Relaxed point defects in Cd4P2O9 (P21/c)

Each is one defect in a periodic cell, named by the atoms that it adds and removes. Nearby atoms may have rearranged, and its site needn't be the most stable one. Unless it was free, the lattice is the bulk crystal's, which may come from another functional.

P in place of one O atom (Cd32O71P17, charge +1), loosely relaxed in r2SCAN:
120
Lattice="5.9437 0 -9.0019 -4.6735 8.4628 -8.832 4.6735 8.4628 8.832" pbc="T T T"
O 2.553 8.131 -14.6
Cd 1.525 6.327 -13.86
O 3.506 5.502 -13.579
Cd 2.093 10.012 -13.516
Cd 3.808 4.337 -11.804
Cd 3.812 12.905 -11.79
O 2.294 8.514 -11.737
Cd 0.151 9.313 -11.401
O -1.53 7.878 -11.198
P 3.706 8.527 -11.111
O 2 12.617 -10.675
O 1.996 4.392 -10.641
O 3.908 7.173 -10.366
O 3.988 9.726 -10.187
Cd -1.346 6.448 -9.408
Cd 2.336 6.078 -9.159
Cd 5.903 6.838 -8.956
P 0.657 9.174 -9.02
Cd 5.85 15.279 -8.98
O 0.622 7.497 -8.715
Cd -1.141 10.798 -8.639
Cd 2.693 10.5 -8.453
O 4.23 5.593 -8.092
O 4.289 13.915 -8.098
O 4.595 3.112 -7.892
O 4.645 11.441 -7.899
O 1.649 4.325 -7.815
O -2.618 7.331 -7.827
O 1.665 12.457 -7.806
O 5.077 0.092 -7.598
O 5.113 8.526 -7.576
O -2.762 9.837 -7.289
P 4.661 4.462 -7.13
P 4.694 12.777 -7.136
P -2.43 8.417 -6.755
O 6.111 4.813 -6.74
O 6.137 13.127 -6.716
P 0.689 4.335 -6.624
O 2.819 8.925 -6.624
P 0.706 12.681 -6.638
Cd 1.062 7.764 -6.49
P 4.194 0.137 -6.353
P 4.297 8.597 -6.288
O -0.994 8.397 -6.167
O 0.911 14.076 -5.997
O 3.774 4.392 -5.88
O 3.791 12.722 -5.9
O 0.889 5.646 -5.812
O 0.918 3.103 -5.728
O 7.277 8.412 -5.739
O 4.168 15.685 -5.677
O 0.893 11.546 -5.623
O 4.349 7.277 -5.494
O 4.718 9.759 -5.364
O 4.681 1.162 -5.273
Cd 6.319 6.534 -4.844
Cd 2.983 2.633 -4.728
Cd 3.103 11.071 -4.508
Cd 2.812 14.334 -4.529
Cd -0.835 6.789 -4.398
O 8.346 11.151 -4.433
Cd 6.569 10.056 -4.278
O -2.232 11.282 -4.323
Cd 2.982 5.901 -4.237
Cd -0.258 10.497 -4.012
O 1.229 7.271 -3.734
O 1.203 15.642 -3.647
O 1.697 1.169 -3.489
O 5.036 2.96 -3.357
O 1.757 9.679 -3.382
O 4.976 13.922 -3.4
O -1.229 8.618 -3.264
O 5.027 5.485 -3.236
O 2.13 4.125 -3.103
O 2.184 12.669 -3.124
O 5.014 11.39 -3.018
O 6.876 8.355 -2.802
P 1.74 8.307 -2.68
P 1.687 16.759 -2.701
P 5.23 4.19 -2.424
O 3.16 7.793 -2.366
P 5.214 12.786 -2.398
O -0.152 12.209 -2.316
O -0.184 3.666 -2.238
P 8.339 8.38 -2.219
P 1.277 12.599 -1.89
P 1.258 4.044 -1.843
Cd 5.036 8.54 -1.642
O 8.567 7.03 -1.498
O 0.89 8.378 -1.413
O 8.511 9.589 -1.271
O 4.268 4.123 -1.247
O 4.288 13.013 -1.194
O 1.325 5.39 -1.075
O 1.307 13.929 -1.124
O 1.682 2.925 -0.864
O 1.706 11.46 -0.933
Cd 7.023 5.761 -0.232
Cd 3.343 5.965 -0.237
O 5.258 6.933 -0.127
Cd 0.116 10.118 -0.076
Cd 0.017 1.66 -0.047
O 5.348 9.927 -0.016
Cd 3.639 11.168 0.015
Cd 7.277 10.836 0.227
O 2.133 7.416 1.105
O 2.054 9.967 1.405
Cd 5.552 8.28 1.515
O 3.921 4.199 1.579
O 3.917 12.783 1.638
P 2.287 8.591 2.091
O 7.453 9.124 2.124
O 3.747 8.609 2.688
Cd 2.111 4.032 2.773
Cd 2.124 12.266 2.754
Cd 4.003 6.858 4.155
O 2.298 5.66 4.285
Cd 4.366 10.36 4.707
O 3.347 8.517 5.606
O 5.53 8.425 7.405

P in place of one O atom (Cd32O71P17, charge +3), loosely relaxed in r2SCAN:
120
Lattice="5.9437 0 -9.0019 -4.6735 8.4628 -8.832 4.6735 8.4628 8.832" pbc="T T T"
O 2.734 8.227 -14.606
Cd 1.509 6.408 -13.899
O 3.469 5.59 -13.594
Cd 1.968 9.973 -13.333
O 3.625 11.239 -13.292
Cd 3.871 4.469 -11.804
Cd 3.77 12.97 -11.818
O 2.14 8.525 -11.51
O -1.535 8.03 -11.063
P 3.629 8.447 -11.033
O 1.978 4.414 -10.708
Cd 0.222 9.176 -10.718
O 2.125 12.38 -10.485
O 3.842 7.069 -10.366
O 3.933 9.608 -10.066
Cd -1.553 6.302 -9.487
Cd 2.228 6.014 -9.133
Cd 5.706 15.314 -9.121
Cd 5.918 6.781 -8.974
O 0.347 7.386 -8.83
Cd -1.038 10.852 -8.697
Cd 2.767 10.729 -8.574
O 4.252 13.958 -8.101
O 4.13 5.729 -7.992
O 4.758 11.518 -7.972
O 4.547 3.237 -7.909
O -2.89 7.293 -7.933
O 1.624 4.301 -7.812
P 0.247 8.575 -7.769
O 1.577 12.376 -7.794
O 5.133 0.151 -7.66
O 5.419 8.539 -7.621
O -2.823 9.854 -7.496
P 4.724 12.825 -7.163
P 4.612 4.558 -7.103
P -2.622 8.439 -6.979
O 3.075 9.118 -6.976
O 6.084 4.93 -6.775
O -0.997 8.323 -6.702
O 6.136 13.218 -6.709
P 0.632 4.337 -6.646
P 0.646 12.582 -6.587
P 4.226 0.238 -6.43
P 4.491 8.765 -6.438
Cd 1.892 7.579 -5.995
O 3.772 12.716 -5.964
O 0.768 5.692 -5.906
O 0.881 13.958 -5.943
O 3.791 4.464 -5.797
O 0.886 3.142 -5.712
O 7.34 8.494 -5.697
O 4.215 15.814 -5.684
O 4.319 7.464 -5.568
O 0.829 11.397 -5.639
O 4.858 9.915 -5.497
O 4.696 1.336 -5.436
Cd 6.366 6.618 -4.953
Cd 2.964 2.626 -4.739
Cd -0.838 6.847 -4.582
Cd 2.852 14.354 -4.604
Cd 3.139 11.089 -4.53
O 8.378 11.241 -4.379
Cd 6.607 10.133 -4.211
Cd 3.272 5.825 -3.929
Cd -0.329 10.476 -3.949
O 1.235 7.212 -3.807
O 1.318 15.687 -3.658
O 1.679 1.233 -3.509
O 1.757 9.617 -3.52
O 4.938 13.947 -3.445
O -1.403 8.575 -3.26
O 5.324 5.209 -3.249
O 2.099 12.669 -3.215
O 2.15 4.147 -3.086
O 4.995 11.409 -3.083
O 5.084 2.668 -3.03
O 6.812 8.323 -2.868
P 1.763 8.273 -2.766
P 1.69 16.843 -2.704
O 3.205 7.747 -2.527
P 5.197 12.802 -2.454
P 5.369 4.007 -2.287
P 8.273 8.338 -2.278
O -0.221 12.116 -2.345
O -0.165 3.741 -2.124
P 1.215 12.549 -1.973
P 1.301 4.073 -1.805
O 8.467 6.966 -1.574
Cd 5.02 8.515 -1.632
O 0.938 8.346 -1.495
O 8.443 9.532 -1.313
O 4.349 4.16 -1.167
O 4.268 12.997 -1.248
O 1.171 13.874 -1.199
O 1.424 5.416 -1.025
O 1.722 11.421 -1.043
O 1.749 2.93 -0.872
Cd -0.07 1.757 -0.179
Cd 6.982 5.762 -0.172
O 5.24 6.935 -0.091
O 5.347 9.939 -0.077
Cd 0.216 10.117 -0.088
Cd 3.365 5.911 -0.001
Cd 3.636 11.171 -0.019
Cd 7.272 10.851 0.184
O 2.194 7.464 1.15
O 2.133 10.014 1.424
Cd 5.549 8.362 1.494
O 3.853 4.118 1.633
O 3.868 12.746 1.6
O 7.476 9.165 2.014
P 2.347 8.643 2.125
O 3.806 8.644 2.742
Cd 1.99 3.969 2.81
Cd 2.093 12.294 2.78
O 2.319 5.664 4.231
Cd 4.071 6.828 4.18
Cd 4.326 10.309 4.624
O 3.303 8.472 5.567
O 5.449 8.477 7.341

P in place of one O atom (Cd32O71P17, charge +5), loosely relaxed in r2SCAN:
120
Lattice="5.9437 0 -9.0019 -4.6735 8.4628 -8.832 4.6735 8.4628 8.832" pbc="T T T"
O 0.414 8.511 -16.431
O 2.662 7.988 -14.646
Cd 1.989 9.917 -13.607
O 3.146 6.32 -12.426
Cd 3.773 12.694 -11.813
Cd 3.834 4.277 -11.62
P 2.593 7.456 -11.466
O -1.493 8.075 -10.973
P 4.856 8.802 -10.952
Cd 0.389 9.161 -10.933
O 2.047 12.425 -10.577
O 3.981 7.563 -10.49
O 1.555 7.009 -10.418
O 4.416 10.008 -10.205
Cd 2.17 5.533 -9.002
Cd 5.792 15.304 -9.048
O 0.688 9.559 -8.824
Cd -1.09 10.876 -8.596
Cd 2.532 10.709 -8.547
Cd 6.106 6.613 -8.418
O 4.103 5.545 -8.076
O 4.273 13.991 -8.069
O 4.543 3.07 -7.901
O -2.583 7.144 -7.88
O 4.499 11.496 -7.905
O 1.652 12.674 -7.854
O 1.522 4.047 -7.644
O 5.176 8.467 -7.577
O -2.687 9.68 -7.452
Cd 0.965 7.978 -7.319
P 4.591 4.4 -7.131
P 4.61 12.823 -7.14
P -2.398 8.289 -6.875
O 6.045 4.848 -6.833
O 2.828 8.89 -6.811
P 0.715 12.824 -6.669
O 6.11 13.042 -6.731
P 0.531 4.387 -6.532
P 4.17 0.11 -6.375
O -0.931 8.296 -6.317
P 4.268 8.588 -6.334
O 0.776 5.883 -6.088
O 0.865 14.201 -5.973
O 3.757 4.305 -5.85
O 3.75 12.783 -5.886
O 7.26 8.461 -5.662
O 1.038 11.651 -5.716
O 4.204 15.703 -5.599
O 4.339 7.31 -5.46
O 4.67 9.797 -5.459
O 4.626 1.222 -5.387
O 0.727 3.423 -5.374
Cd 6.108 14.66 -5.205
Cd -0.739 6.842 -4.628
Cd 3.03 2.612 -4.532
O 8.226 5.709 -4.55
Cd 6.327 6.696 -4.517
Cd 3.077 11.062 -4.528
O -2.369 11.226 -4.493
O 8.23 11.407 -4.453
Cd 2.786 14.334 -4.542
Cd 2.968 5.847 -4.384
Cd -0.306 10.62 -4.431
Cd 6.502 10.136 -4.257
O 1.229 7.104 -3.586
O -1.17 8.797 -3.453
O 1.615 9.595 -3.518
O 5.083 13.575 -3.528
O 1.336 15.683 -3.531
O 1.673 1.242 -3.415
O 5.087 5.232 -3.258
O 5.068 2.68 -3.146
O 2.272 12.649 -3.083
O 2.232 4.22 -2.999
O 4.825 11.125 -2.869
O 6.816 8.42 -2.795
P 1.641 8.304 -2.735
O -0.118 12.104 -2.595
P 1.716 16.861 -2.608
P 5.207 12.559 -2.408
O -0.124 3.734 -2.271
P 5.27 4.012 -2.343
P 8.294 8.466 -2.216
O 2.891 8.023 -1.952
P 1.222 12.499 -1.973
P 1.296 4.105 -1.791
O 6.645 12.432 -1.801
O 0.421 8.434 -1.566
Cd 4.975 8.712 -1.602
O 8.547 7.11 -1.529
O 8.461 9.671 -1.28
O 4.312 4.052 -1.165
O 4.365 13.017 -1.182
O 1.12 13.816 -1.183
O 1.304 5.449 -0.995
O 1.642 11.38 -0.967
O 1.689 2.975 -0.815
Cd 3.106 14.734 -0.788
Cd 7.055 5.851 -0.378
Cd 3.374 5.987 -0.364
O 5.251 6.954 -0.282
Cd 3.639 11.168 -0.052
Cd 0.018 1.687 -0.024
O 5.233 9.847 0.2
Cd 0.195 10.268 0.347
Cd 7.236 10.588 0.38
O 2.215 7.379 1.239
O 2.126 9.922 1.464
O 3.914 4.232 1.639
Cd 5.471 8.042 1.564
O 3.774 12.814 1.687
O 7.401 8.957 2.082
P 2.343 8.556 2.226
Cd 2.004 11.954 2.538
Cd 2.067 4.27 2.81
O 3.773 8.6 2.839
Cd 4.048 6.852 4.404
Cd 4.285 10.42 4.739
O 3.293 8.631 5.6
O 5.486 8.467 7.451

P in place of one O atom (Cd32O71P17, charge -1), loosely relaxed in r2SCAN:
120
Lattice="5.9437 0 -9.0019 -4.6735 8.4628 -8.832 4.6735 8.4628 8.832" pbc="T T T"
O 2.52 8.421 -14.66
Cd 1.629 6.409 -13.918
O 3.523 11.165 -13.202
Cd 1.824 9.857 -12.971
Cd 3.815 4.63 -11.874
Cd 3.79 12.92 -11.835
P 1.942 7.702 -11.657
P 3.899 8.209 -11.02
O -1.597 7.958 -10.933
O 2.008 4.119 -10.721
O 1.992 12.612 -10.654
O 4.351 6.845 -10.402
Cd 0.341 8.731 -10.269
O 3.944 9.39 -10.025
Cd 2.313 5.892 -9.235
Cd -1.388 6.171 -9.191
Cd 5.847 15.315 -8.998
Cd 5.984 6.76 -8.818
O 0.53 6.966 -8.781
Cd -1.089 11.192 -8.712
O 0.612 9.95 -8.559
Cd 2.62 10.687 -8.57
O 4.276 13.976 -8.105
O 4.625 3.139 -7.97
O 4.159 5.611 -8.009
O 4.618 11.503 -8.011
O 1.698 4.173 -7.777
O -2.558 7.56 -7.818
O 1.605 12.613 -7.779
O 5.079 0.078 -7.674
O 5.193 8.521 -7.576
O -2.659 10.079 -7.382
P 4.672 12.806 -7.177
P 4.662 4.447 -7.141
Cd 0.885 8.198 -7.121
O 6.132 4.841 -6.816
P -2.422 8.664 -6.76
O 2.848 9.013 -6.778
O 6.116 13.121 -6.733
P 0.733 4.331 -6.609
P 0.674 12.81 -6.586
P 4.215 0.172 -6.407
P 4.287 8.652 -6.353
O -0.989 8.675 -6.11
O 3.738 12.708 -5.972
O 3.852 4.293 -5.852
O 0.98 5.691 -5.903
O 0.951 14.204 -5.944
O 7.287 8.386 -5.727
O 4.237 15.747 -5.66
O 0.897 3.149 -5.63
O 0.879 11.667 -5.574
O 4.669 1.31 -5.477
O 4.324 7.355 -5.518
O 4.711 9.831 -5.448
Cd 6.322 6.509 -4.901
O -2.274 5.6 -4.792
Cd -0.615 6.866 -4.659
Cd 3.05 2.572 -4.559
Cd 2.926 5.903 -4.466
Cd 3.057 11.067 -4.529
Cd 2.901 14.344 -4.49
O 8.309 11.256 -4.363
Cd 6.59 10.059 -4.342
Cd -0.383 10.442 -4.135
O 1.299 7.186 -3.592
O 4.98 13.493 -3.584
O 1.663 9.654 -3.472
O 1.276 15.613 -3.542
O 1.661 1.156 -3.441
O 5.065 5.413 -3.363
O -1.165 8.54 -3.23
O 4.939 2.869 -3.129
O 2.147 4.201 -3.14
O 2.127 12.664 -3.109
O 6.88 8.308 -2.875
O 4.972 11.044 -2.94
P 1.754 8.337 -2.664
P 1.675 16.778 -2.602
P 5.213 4.204 -2.422
P 5.216 12.508 -2.443
O -0.191 3.777 -2.292
O 3.219 7.97 -2.324
P 8.332 8.353 -2.279
O -0.201 12.177 -2.272
P 1.262 4.102 -1.894
P 1.24 12.548 -1.869
Cd 5.111 8.828 -1.701
O 8.592 6.976 -1.611
O 0.948 8.427 -1.371
O 8.472 9.525 -1.295
O 4.282 12.797 -1.273
O 4.264 4.382 -1.239
O 1.356 5.403 -1.063
O 1.685 2.926 -0.983
O 1.286 13.856 -1.042
O 1.691 11.397 -0.938
Cd 3.326 6.306 -0.519
Cd 7.018 5.83 -0.286
O 5.311 7.064 -0.282
Cd 0.096 10.081 -0.06
Cd 0.063 1.695 -0.029
O 5.326 9.918 0.131
Cd 3.612 11.12 0.09
Cd 7.306 10.737 0.272
O 2.153 7.474 1.089
Cd 5.532 8.171 1.533
O 2.052 10.007 1.489
O 3.951 12.796 1.63
O 3.876 4.351 1.719
O 7.443 9.03 2.033
P 2.308 8.605 2.119
O 3.756 8.598 2.712
Cd 2.012 3.815 2.817
Cd 2.14 12.266 2.753
O 2.326 5.613 4.206
Cd 4.041 6.846 4.219
Cd 4.348 10.468 4.799
O 3.341 8.545 5.548
O 5.385 8.458 7.415

P in place of one O atom (Cd32O71P17, charge +2, atomic moments summing to 0.6 μB), loosely relaxed in r2SCAN:
120
Lattice="5.9437 0 -9.0019 -4.6735 8.4628 -8.832 4.6735 8.4628 8.832" pbc="T T T"
O 2.616 8.192 -14.592
Cd 1.529 6.361 -13.891
O 3.492 5.518 -13.586
Cd 2.098 10.049 -13.504
Cd 3.78 4.304 -11.84
Cd 3.817 12.915 -11.782
O 2.186 8.674 -11.589
Cd 0.006 9.302 -11.504
O -1.545 7.871 -11.118
P 3.645 8.597 -11.049
O 1.999 4.397 -10.648
O 2.01 12.605 -10.65
O 3.827 7.243 -10.317
O 4.002 9.788 -10.144
Cd -1.376 6.382 -9.37
Cd 2.36 6.03 -9.138
Cd 5.907 6.838 -8.954
P 0.734 9.148 -9.009
Cd 5.838 15.278 -8.964
Cd -1.159 10.833 -8.771
O 0.644 7.553 -8.74
Cd 2.759 10.544 -8.403
O 4.258 5.581 -8.085
O 4.277 13.925 -8.09
O 4.599 3.1 -7.873
O 4.703 11.459 -7.878
O 1.652 4.315 -7.813
O -2.595 7.294 -7.793
O 1.681 12.438 -7.811
O 5.099 0.113 -7.555
O 5.123 8.523 -7.58
O -2.66 9.818 -7.373
P 4.674 4.451 -7.114
P 4.712 12.8 -7.127
P -2.371 8.418 -6.767
O 6.119 4.792 -6.708
O 2.817 8.906 -6.667
O 6.149 13.183 -6.721
P 0.674 4.31 -6.635
P 0.713 12.63 -6.641
Cd 1.129 7.688 -6.4
P 4.193 0.141 -6.328
P 4.296 8.587 -6.3
O -0.924 8.394 -6.199
O 0.89 14.017 -5.982
O 3.773 4.392 -5.872
O 3.809 12.725 -5.893
O 0.891 3.062 -5.759
O 0.872 5.6 -5.796
O 7.272 8.411 -5.745
O 4.161 15.683 -5.667
O 0.921 11.478 -5.648
O 4.336 7.269 -5.504
O 4.696 9.751 -5.371
O 4.672 1.144 -5.212
Cd 6.322 6.536 -4.858
Cd 2.945 2.637 -4.769
Cd 3.106 11.077 -4.497
Cd 2.805 14.316 -4.54
Cd -0.873 6.819 -4.357
Cd 6.556 10.057 -4.293
O -2.22 11.303 -4.331
Cd 3.006 5.899 -4.211
Cd -0.264 10.489 -4.01
O 1.21 7.283 -3.771
O 1.218 15.633 -3.63
O 1.712 1.158 -3.457
O 1.75 9.678 -3.388
O 4.987 13.952 -3.401
O 5.04 2.933 -3.31
O -1.358 8.651 -3.257
O 5.053 5.465 -3.234
O 2.148 4.123 -3.123
O 2.178 12.672 -3.123
O 5.016 11.413 -3.044
O 6.88 8.37 -2.805
P 1.725 8.304 -2.696
P 1.67 16.748 -2.671
P 5.247 4.183 -2.406
O 3.141 7.775 -2.38
P 5.219 12.804 -2.413
O -0.187 3.701 -2.309
O -0.156 12.186 -2.321
P 8.341 8.386 -2.22
P 1.245 4.056 -1.884
P 1.267 12.591 -1.893
Cd 5.033 8.519 -1.656
O 8.557 7.042 -1.485
O 0.856 8.364 -1.443
O 8.524 9.6 -1.278
O 4.269 4.141 -1.236
O 4.299 13.017 -1.2
O 1.322 5.394 -1.102
O 1.28 13.919 -1.123
O 1.642 2.921 -0.909
O 1.715 11.457 -0.939
Cd 7.017 5.774 -0.222
Cd 3.328 5.985 -0.244
O 5.247 6.935 -0.115
Cd 0.146 10.118 -0.064
Cd 0.01 1.66 -0.041
O 5.361 9.923 -0.045
Cd 3.647 11.151 -0.008
Cd 7.288 10.833 0.206
O 2.122 7.403 1.104
O 2.067 9.953 1.39
Cd 5.553 8.309 1.506
O 3.938 4.115 1.556
O 3.912 12.778 1.608
P 2.287 8.581 2.088
O 7.46 9.141 2.144
O 3.747 8.588 2.686
Cd 2.118 12.281 2.733
Cd 2.145 4.061 2.768
Cd 4.017 6.848 4.159
O 2.301 5.669 4.295
O 2.397 11.14 4.526
Cd 4.358 10.339 4.696
O 3.355 8.509 5.607
O 5.505 8.412 7.426

P in place of one O atom (Cd32O71P17, charge +4, atomic moments summing to 0.6 μB), loosely relaxed in r2SCAN:
120
Lattice="5.9437 0 -9.0019 -4.6735 8.4628 -8.832 4.6735 8.4628 8.832" pbc="T T T"
O 0.441 8.47 -16.429
O 2.689 7.985 -14.645
O 3.565 11.199 -13.424
Cd 2.095 9.72 -13.301
O 3.22 6.331 -12.484
Cd 3.748 12.747 -11.806
P 2.653 7.51 -11.593
Cd 3.805 4.313 -11.528
O -1.52 7.95 -10.986
Cd 0.243 9.18 -10.898
O 1.522 7.115 -10.647
O 1.997 12.497 -10.596
O 1.981 4.032 -10.494
O 3.982 7.623 -10.54
O 4.462 10.065 -10.282
Cd -1.392 6.285 -9.446
Cd 5.83 15.265 -9.057
Cd 1.963 5.747 -8.893
O 0.657 9.73 -8.869
Cd 6.116 10.288 -8.664
Cd -1.115 10.99 -8.583
Cd 6.029 6.631 -8.498
Cd 2.509 10.76 -8.493
O 4.057 5.492 -8.201
O 4.264 14.015 -8.061
O 4.565 3.044 -7.971
O -2.599 7.175 -7.875
O 4.482 11.523 -7.909
O 1.61 12.722 -7.846
O 1.537 4.066 -7.609
Cd 0.934 7.981 -7.551
O 5.085 8.495 -7.626
O -2.651 9.704 -7.435
P 4.579 4.391 -7.228
P 4.609 12.847 -7.139
O 6.035 4.867 -6.949
P -2.37 8.306 -6.862
O 2.758 8.964 -6.779
O 6.118 13.049 -6.755
P 0.691 12.873 -6.646
P 0.565 4.172 -6.437
P 4.204 8.614 -6.359
P 4.239 0.129 -6.349
O -0.894 8.277 -6.338
O 0.87 14.256 -5.968
O 3.786 4.279 -5.926
O 3.762 12.81 -5.877
O 0.782 5.516 -5.689
O 7.212 8.422 -5.707
O 1.047 11.713 -5.691
O 4.235 15.722 -5.555
O 0.814 2.975 -5.519
O 4.276 7.315 -5.517
O 4.67 9.797 -5.469
O 4.76 1.229 -5.384
Cd 6.126 14.644 -5.196
Cd -0.652 6.83 -4.651
Cd 3.046 2.541 -4.613
O 8.166 5.677 -4.615
Cd 6.259 6.653 -4.594
Cd 2.895 5.8 -4.484
Cd 3.118 11.08 -4.514
Cd 2.784 14.361 -4.519
Cd -0.277 10.711 -4.372
O 8.22 11.398 -4.353
Cd 6.524 10.072 -4.265
O 1.315 7.176 -3.581
O -1.068 8.807 -3.494
O 1.656 9.673 -3.455
O 5.162 13.483 -3.528
O 1.267 15.654 -3.536
O 1.721 1.194 -3.379
O 5.024 5.236 -3.316
O 5.013 2.694 -3.105
O 2.214 4.168 -3.052
O 2.3 12.653 -3.095
O 6.815 8.335 -2.817
O 4.928 11.063 -2.822
P 1.692 8.36 -2.71
O -0.105 12.27 -2.583
P 1.699 16.8 -2.6
P 5.216 4.054 -2.354
P 5.253 12.517 -2.364
O -0.134 3.739 -2.325
P 8.29 8.4 -2.236
P -1.043 8.835 -1.989
P 1.267 12.555 -1.961
O 2.922 8.1 -1.887
P 1.291 4.102 -1.834
O 8.573 7.031 -1.58
O 0.446 8.446 -1.551
Cd 5.029 8.758 -1.587
O 8.435 9.584 -1.276
O 4.265 4.158 -1.172
O 4.319 12.94 -1.204
O 1.29 5.457 -1.066
O 1.267 13.85 -1.138
O 1.623 11.385 -0.988
O 1.66 2.983 -0.833
Cd 7.033 5.881 -0.372
Cd 3.342 6.092 -0.392
O 5.252 7.011 -0.235
Cd 0.053 1.64 0.011
Cd 3.598 11.142 -0.013
O 5.247 9.881 0.224
Cd 7.235 10.656 0.341
O 2.122 7.414 1.145
O 2.083 9.939 1.477
Cd 5.529 8.119 1.605
O 3.879 4.278 1.708
O 3.802 12.677 1.788
O 7.47 9.017 2.135
P 2.295 8.538 2.181
Cd 1.984 11.931 2.637
Cd 1.956 4.137 2.826
O 3.719 8.532 2.779
Cd 3.993 6.82 4.347
Cd 4.298 10.424 4.869
O 3.278 8.598 5.574
O 5.469 8.446 7.456

P in place of one Cd atom (Cd31O72P17, charge +3), loosely relaxed in r2SCAN:
120
Lattice="5.9437 0 -9.0019 -4.6735 8.4628 -8.832 4.6735 8.4628 8.832" pbc="T T T"
O 0.534 8.513 -16.493
O 2.598 8.383 -14.59
Cd 1.622 6.381 -14.005
Cd 1.868 10.075 -13.248
O 3.591 11.298 -13.237
O 3.908 8.594 -12.252
Cd 3.747 4.35 -11.897
Cd 3.847 13.026 -11.778
P -2.617 8.456 -11.401
O 1.589 8.412 -11.22
O -0.92 8.333 -11.06
P 3.298 8.406 -10.892
O 1.998 4.085 -10.684
O 2.025 12.718 -10.651
O 3.571 7.024 -10.34
P 0.372 8.432 -10.195
O -3.326 8.452 -10.079
O 3.54 9.569 -9.979
O 0.487 7.2 -9.261
O 0.45 9.67 -9.334
Cd 2.315 5.678 -9.148
Cd 5.89 15.289 -9.008
Cd 5.924 6.805 -8.87
Cd -1.138 11.142 -8.771
Cd 2.551 10.703 -8.433
O 4.239 5.578 -8.075
O 4.289 13.962 -8.088
O 4.637 11.482 -7.999
O 4.654 3.113 -7.906
O 1.623 4.133 -7.795
O 1.619 12.52 -7.781
O -2.482 7.324 -7.664
O 5.098 8.527 -7.654
O -2.519 9.886 -7.444
P 4.72 12.788 -7.185
P 4.676 4.441 -7.117
Cd 0.927 7.766 -6.962
O 2.718 8.903 -6.935
O 6.18 13.119 -6.799
O 6.11 4.833 -6.69
P -2.338 8.532 -6.72
P 0.657 4.335 -6.629
P 0.69 12.718 -6.573
P 4.269 0.137 -6.443
P 4.181 8.599 -6.435
O -0.889 8.528 -6.082
O 0.885 5.752 -6.012
O 3.755 4.365 -5.895
O 3.836 12.668 -5.941
O 0.974 14.085 -5.893
O 7.231 8.396 -5.764
O 4.323 15.734 -5.658
O 0.804 3.221 -5.609
O 4.225 7.299 -5.615
O 0.868 11.535 -5.613
O 4.671 1.286 -5.495
O 4.543 9.77 -5.502
Cd 6.327 6.525 -4.904
O -2.371 5.566 -4.66
Cd 3.173 2.676 -4.552
Cd 3.019 14.257 -4.553
Cd 2.983 11.035 -4.511
Cd 2.923 5.937 -4.379
Cd -0.831 6.918 -4.353
Cd 6.473 10.057 -4.411
O 8.318 11.093 -4.441
Cd -0.443 10.433 -4.043
O 1.177 7.201 -3.599
O 5.104 13.759 -3.458
O 1.902 1.272 -3.37
O 1.526 9.651 -3.444
O 1.776 15.713 -3.442
O 5.082 2.983 -3.259
O 5.05 5.541 -3.3
O 2.168 4.24 -3.128
O 4.932 11.221 -3.101
O 2.122 12.655 -3.139
O 7.059 8.428 -2.868
P 1.589 8.343 -2.622
P 5.223 12.601 -2.461
O -0.185 3.784 -2.39
P 5.265 4.267 -2.436
P 8.496 8.404 -2.251
O -0.192 12.135 -2.263
O 3.02 8.018 -2.163
P 1.234 4.142 -1.919
P 1.248 12.53 -1.892
Cd 5.147 8.57 -1.774
O 8.676 7.033 -1.547
O 0.593 8.427 -1.451
O 4.278 4.301 -1.265
O 8.699 9.597 -1.295
O 4.294 12.837 -1.267
O 1.274 5.461 -1.111
O 1.279 13.855 -1.085
O 1.629 2.992 -0.961
O 1.731 11.397 -0.95
Cd 3.297 6.189 -0.439
Cd 7.056 5.852 -0.226
O 5.276 6.977 -0.239
O 5.41 9.871 -0.06
Cd 3.217 14.343 -0.097
Cd 0.129 1.679 0.009
Cd 0.151 10.135 0.02
Cd 3.655 10.997 -0.015
Cd 7.376 10.683 0.231
O 2.107 7.432 1.077
O 2.102 9.962 1.447
Cd 5.505 8.248 1.478
O 3.884 12.808 1.565
O 3.916 4.268 1.659
O 7.511 8.937 1.927
P 2.299 8.56 2.111
O 3.743 8.517 2.719
Cd 2.134 12.203 2.759
Cd 2.122 4.079 2.863
O 2.416 5.775 4.29
Cd 4.261 6.86 4.288
Cd 4.424 10.441 4.808
O 3.626 8.508 5.653
